Relaxed structures: F-43m LiZnN(110) on Fm-3m HfO2(110)

1 cell of LiZnN(110) on 1 of HfO2(110), with [1-10] along [1-10]; the film is strained by +3.7% and +3.7% in the plane and −1.8% along its normal. The learned potential PET-MAD placed the film on the substrate, for up to three pairs of terminations. DFT then relaxed up to 6 Å on each side of the interface, with the rest of the substrate held and the rest of the film rigid, and the same atoms of each slab alone.

The interface (11 Hf, 13 Li, 13 N, 22 O and 13 Zn atoms), relaxed in r2SCAN+rVV10:
72
Lattice="3.5624 0 0 0 5.0379 0 0 0 53.76" pbc="T T F"
O 1.782 3.824 6.748
O 1.782 1.212 6.751
Hf 0.001 5.034 7.006
Hf 1.783 2.517 8.403
O 0.001 1.262 8.575
O 0.002 3.763 8.574
Hf 3.561 0 10.427
O 1.782 1.262 10.356
O 1.782 3.783 10.355
O 0 1.26 12.141
Hf 1.781 2.519 12.141
O 0 3.779 12.141
Hf 0 0 13.922
O 1.781 1.26 13.922
O 1.781 3.779 13.922
O 0 1.26 15.703
Hf 1.781 2.519 15.703
O 0 3.779 15.703
Hf 0 0 17.485
O 1.781 1.26 17.485
O 1.781 3.779 17.485
O 0 1.26 19.266
Hf 1.781 2.519 19.266
O 0 3.779 19.266
Hf 0.001 5.008 21.032
O 1.782 1.112 21.072
O 1.782 3.627 21.055
O 0.001 3.851 22.801
O 0 1.357 22.895
Hf 1.781 2.553 22.905
Hf 0 0.004 24.544
O 1.781 3.88 24.498
O 1.781 1.341 24.875
Li 1.789 2.99 26.112
N 3.56 4.641 26.66
Zn 1.779 0.562 26.86
Zn 0.001 3.314 28.176
N 1.781 2.047 28.253
Li 3.56 0.856 28.373
Li 1.78 3.252 29.911
N 3.562 4.551 29.95
Zn 1.78 0.738 29.983
Li 3.562 0.761 31.628
N 1.78 2.032 31.627
Zn 3.56 3.289 31.627
Zn 1.779 0.77 33.316
Li 1.78 3.28 33.316
N 3.561 4.551 33.315
Li 3.562 0.761 35.004
N 1.78 2.032 35.004
Zn 3.56 3.289 35.004
Zn 1.779 0.77 36.692
Li 1.78 3.28 36.692
N 3.561 4.551 36.692
Li 3.562 0.761 38.38
N 1.78 2.032 38.38
Zn 3.56 3.289 38.38
Zn 1.779 0.77 40.068
Li 1.78 3.28 40.069
N 3.561 4.551 40.068
Li 3.562 0.761 41.757
N 1.78 2.032 41.756
Zn 3.56 3.289 41.756
Zn 1.78 0.753 43.417
Li 1.78 3.277 43.446
N 0 4.555 43.416
Li 3.561 0.844 45.054
N 1.781 2.041 45.176
Zn 3.561 3.318 45.159
Zn 1.78 0.495 46.577
N 3.561 4.598 46.706
Li 1.782 3.253 47.025

The strained slab of F-43m LiZnN(110) alone (13 Li, 13 N and 13 Zn atoms), relaxed in r2SCAN+rVV10:
39
Lattice="3.5624 0 0 0 5.0379 0 0 0 34.56" pbc="T T F"
Li 1.779 3.252 6.948
N 3.557 4.593 7.267
Zn 1.775 0.492 7.397
N 1.778 2.032 8.796
Zn 3.557 3.31 8.81
Li 3.557 0.837 8.921
Li 1.776 3.244 10.521
Zn 1.776 0.728 10.557
N 3.559 4.541 10.556
Li 3.558 0.747 12.215
N 1.776 2.018 12.215
Zn 3.557 3.275 12.215
Zn 1.776 0.756 13.903
Li 1.777 3.266 13.903
N 3.558 4.537 13.903
Li 3.558 0.747 15.591
N 1.776 2.018 15.591
Zn 3.557 3.275 15.591
Zn 1.776 0.756 17.279
Li 1.777 3.266 17.28
N 3.558 4.537 17.279
Li 3.558 0.747 18.968
N 1.776 2.018 18.967
Zn 3.557 3.275 18.968
Zn 1.776 0.756 20.656
Li 1.777 3.266 20.656
N 3.558 4.537 20.655
Li 3.558 0.747 22.344
N 1.776 2.018 22.344
Zn 3.557 3.275 22.344
Zn 1.776 0.739 24.005
Li 1.776 3.263 24.034
N 3.559 4.54 24.004
Li 3.558 0.83 25.641
Zn 3.557 3.304 25.747
N 1.777 2.026 25.764
Zn 1.776 0.481 27.164
N 3.557 4.584 27.294
Li 1.778 3.239 27.612
